Relaxed structures: Fm-3m NiSi2(111) on P63/mmc Hf(10-10)

8 cells of NiSi2(111) on 6 of Hf(10-10), with [1-21] along [1-210]; the film is strained by −0.9% and −3.3% in the plane and +1.8% along its normal. The learned potential PET-MAD placed the film on the substrate, for up to three pairs of terminations. DFT then relaxed up to 6 Å on each side of the interface, with the rest of the substrate held and the rest of the film rigid, and the same atoms of each slab alone.

The interface (60 Hf, 32 Ni and 64 Si atoms), relaxed in r2SCAN+rVV10:
156
Lattice="6.3655 0 0 0 15.0661 0 0 0 38.4" pbc="T T F"
Hf 3.165 3.772 6.894
Hf 6.348 3.772 6.894
Hf 3.165 8.794 6.894
Hf 6.348 8.794 6.894
Hf 3.165 13.816 6.894
Hf 6.348 13.816 6.894
Hf 1.576 1.257 7.784
Hf 4.759 1.257 7.784
Hf 1.576 6.279 7.784
Hf 4.759 6.279 7.784
Hf 1.576 11.301 7.784
Hf 4.759 11.301 7.784
Hf 1.582 3.771 9.563
Hf 4.765 3.771 9.563
Hf 1.582 8.793 9.563
Hf 4.765 8.793 9.563
Hf 1.582 13.815 9.563
Hf 4.765 13.815 9.563
Hf 3.175 1.257 10.508
Hf 6.357 1.257 10.508
Hf 3.175 6.279 10.508
Hf 6.357 6.279 10.508
Hf 3.175 11.301 10.508
Hf 6.357 11.301 10.508
Hf 0 3.767 12.335
Hf 3.183 3.767 12.335
Hf 0 8.789 12.335
Hf 3.183 8.789 12.335
Hf 0 13.811 12.335
Hf 3.183 13.811 12.335
Hf 1.591 1.256 13.254
Hf 4.774 1.256 13.254
Hf 1.591 6.278 13.254
Hf 4.774 6.278 13.254
Hf 1.591 11.3 13.254
Hf 4.774 11.3 13.254
Hf 1.58 3.754 15.045
Hf 4.761 13.822 15.046
Hf 4.773 3.787 15.085
Hf 4.745 8.745 15.125
Hf 1.561 8.833 15.125
Hf 1.59 13.79 15.083
Hf 0.06 1.18 16.008
Hf 3.243 1.331 16.008
Hf 0.053 6.321 15.99
Hf 3.235 11.255 15.991
Hf 3.11 6.203 16.076
Hf 6.293 11.377 16.077
Hf 6.314 3.783 17.591
Hf 3.128 13.795 17.589
Hf 3.011 8.729 17.887
Hf 6.196 8.849 17.878
Hf 2.943 3.74 18.192
Hf 6.122 13.842 18.198
Hf 4.826 6.235 18.567
Hf 1.64 11.346 18.569
Hf 1.704 1.048 18.668
Hf 4.884 1.466 18.668
Hf 1.38 6.099 19.036
Hf 4.562 11.485 19.035
Si 0.061 3.974 20.268
Si 3.245 13.616 20.266
Si 0.07 7.919 20.445
Si 3.252 9.671 20.449
Si 0.071 0.242 20.616
Si 3.253 2.281 20.615
Si 3.387 5.886 20.693
Si 0.203 11.707 20.694
Ni 5.519 5.953 21.348
Ni 2.269 7.808 21.317
Ni 5.452 9.783 21.315
Ni 2.336 11.637 21.347
Ni 2.237 0.352 21.382
Ni 5.419 2.171 21.382
Ni 2.192 4.118 21.375
Ni 5.374 13.474 21.377
Si 4.365 0.292 22.134
Si 1.183 2.232 22.133
Si 4.416 4.079 22.117
Si 4.432 7.862 22.088
Si 1.249 9.728 22.088
Si 1.234 13.512 22.117
Si 1.225 5.983 22.154
Si 4.407 11.608 22.154
Si 5.481 5.966 23.637
Si 2.294 7.853 23.625
Si 5.477 9.738 23.624
Si 2.298 11.625 23.637
Si 2.279 0.328 23.66
Si 5.461 2.197 23.659
Si 2.265 4.092 23.656
Si 5.447 13.498 23.657
Ni 4.418 0.318 24.491
Ni 1.235 2.207 24.491
Ni 4.414 4.09 24.467
Ni 1.246 5.984 24.491
Ni 4.432 7.854 24.456
Ni 1.249 9.737 24.456
Ni 4.428 11.606 24.491
Ni 1.231 13.501 24.467
Si 0.193 0.32 25.28
Si 3.376 2.205 25.28
Si 0.192 4.096 25.269
Si 3.383 5.976 25.274
Si 0.201 7.861 25.275
Si 3.383 9.73 25.275
Si 0.2 11.615 25.274
Si 3.375 13.495 25.269
Si 4.443 0.321 26.803
Si 1.26 2.204 26.803
Si 4.443 4.087 26.803
Si 1.26 5.97 26.803
Si 4.443 7.854 26.803
Si 1.26 9.737 26.803
Si 4.443 11.62 26.803
Si 1.26 13.503 26.803
Ni 0.213 0.321 27.595
Ni 3.396 2.204 27.595
Ni 0.213 4.088 27.595
Ni 3.396 5.971 27.595
Ni 0.213 7.854 27.595
Ni 3.396 9.737 27.595
Ni 0.213 11.621 27.595
Ni 3.396 13.504 27.595
Si 2.351 0.32 28.428
Si 5.534 2.204 28.428
Si 2.351 4.087 28.428
Si 5.534 5.97 28.428
Si 2.351 7.853 28.428
Si 5.534 9.737 28.428
Si 2.351 11.62 28.428
Si 5.534 13.503 28.428
Si 0.206 0.324 29.963
Si 3.389 2.207 29.963
Si 0.206 4.09 29.963
Si 3.389 5.974 29.963
Si 0.206 7.857 29.963
Si 3.389 9.74 29.963
Si 0.206 11.624 29.963
Si 3.389 13.507 29.963
Ni 2.345 0.325 30.723
Ni 5.528 2.208 30.723
Ni 2.345 4.091 30.723
Ni 5.528 5.974 30.723
Ni 2.345 7.858 30.723
Ni 5.528 9.741 30.723
Ni 2.345 11.624 30.723
Ni 5.528 13.508 30.723
Si 4.483 0.326 31.516
Si 1.3 2.209 31.516
Si 4.483 4.092 31.516
Si 1.3 5.976 31.516
Si 4.483 7.859 31.516
Si 1.3 9.742 31.516
Si 4.483 11.625 31.516
Si 1.3 13.509 31.516

The strained slab of Fm-3m NiSi2(111) alone (32 Ni and 64 Si atoms), relaxed in r2SCAN+rVV10:
96
Lattice="6.3655 0 0 0 15.0661 0 0 0 24" pbc="T T F"
Si 0.12 0.322 6.589
Si 3.302 2.205 6.589
Si 0.12 4.089 6.589
Si 3.302 5.972 6.589
Si 0.12 7.855 6.589
Si 3.302 9.739 6.589
Si 0.12 11.622 6.589
Si 3.302 13.505 6.589
Ni 2.252 0.322 7.329
Ni 5.435 2.205 7.329
Ni 2.252 4.089 7.329
Ni 5.435 5.972 7.329
Ni 2.252 7.855 7.329
Ni 5.435 9.739 7.329
Ni 2.252 11.622 7.329
Ni 5.435 13.505 7.329
Si 4.388 0.322 8.062
Si 1.205 2.206 8.062
Si 4.388 4.089 8.062
Si 1.205 5.972 8.062
Si 4.388 7.855 8.062
Si 1.205 9.739 8.062
Si 4.388 11.622 8.062
Si 1.205 13.505 8.062
Si 2.258 0.322 9.612
Si 5.44 2.206 9.612
Si 2.258 4.089 9.612
Si 5.44 5.972 9.612
Si 2.258 7.855 9.612
Si 5.44 9.739 9.612
Si 2.258 11.622 9.612
Si 5.44 13.505 9.612
Ni 4.392 0.322 10.429
Ni 1.209 2.206 10.429
Ni 4.392 4.089 10.429
Ni 1.209 5.972 10.429
Ni 4.392 7.856 10.429
Ni 1.209 9.739 10.429
Ni 4.392 11.622 10.429
Ni 1.209 13.505 10.429
Si 0.164 0.322 11.232
Si 3.347 2.206 11.232
Si 0.164 4.089 11.232
Si 3.347 5.972 11.232
Si 0.164 7.856 11.232
Si 3.347 9.739 11.232
Si 0.164 11.622 11.232
Si 3.347 13.505 11.232
Si 4.403 0.322 12.76
Si 1.22 2.206 12.76
Si 4.403 4.089 12.76
Si 1.22 5.972 12.76
Si 4.403 7.855 12.76
Si 1.22 9.739 12.76
Si 4.403 11.622 12.76
Si 1.22 13.505 12.76
Ni 0.173 0.323 13.552
Ni 3.356 2.206 13.552
Ni 0.173 4.09 13.552
Ni 3.356 5.973 13.552
Ni 0.173 7.856 13.552
Ni 3.356 9.739 13.552
Ni 0.173 11.623 13.552
Ni 3.356 13.506 13.552
Si 2.312 0.322 14.385
Si 5.494 2.205 14.385
Si 2.312 4.089 14.385
Si 5.494 5.972 14.385
Si 2.312 7.855 14.385
Si 5.494 9.739 14.385
Si 2.312 11.622 14.385
Si 5.494 13.505 14.385
Si 0.167 0.326 15.92
Si 3.35 2.209 15.92
Si 0.167 4.092 15.92
Si 3.35 5.976 15.92
Si 0.167 7.859 15.92
Si 3.35 9.742 15.92
Si 0.167 11.626 15.92
Si 3.35 13.509 15.92
Ni 2.305 0.327 16.68
Ni 5.488 2.21 16.68
Ni 2.305 4.093 16.68
Ni 5.488 5.976 16.68
Ni 2.305 7.86 16.68
Ni 5.488 9.743 16.68
Ni 2.305 11.626 16.68
Ni 5.488 13.509 16.68
Si 4.444 0.328 17.473
Si 1.261 2.211 17.473
Si 4.444 4.094 17.473
Si 1.261 5.977 17.473
Si 4.444 7.861 17.473
Si 1.261 9.744 17.473
Si 4.444 11.627 17.473
Si 1.261 13.511 17.473
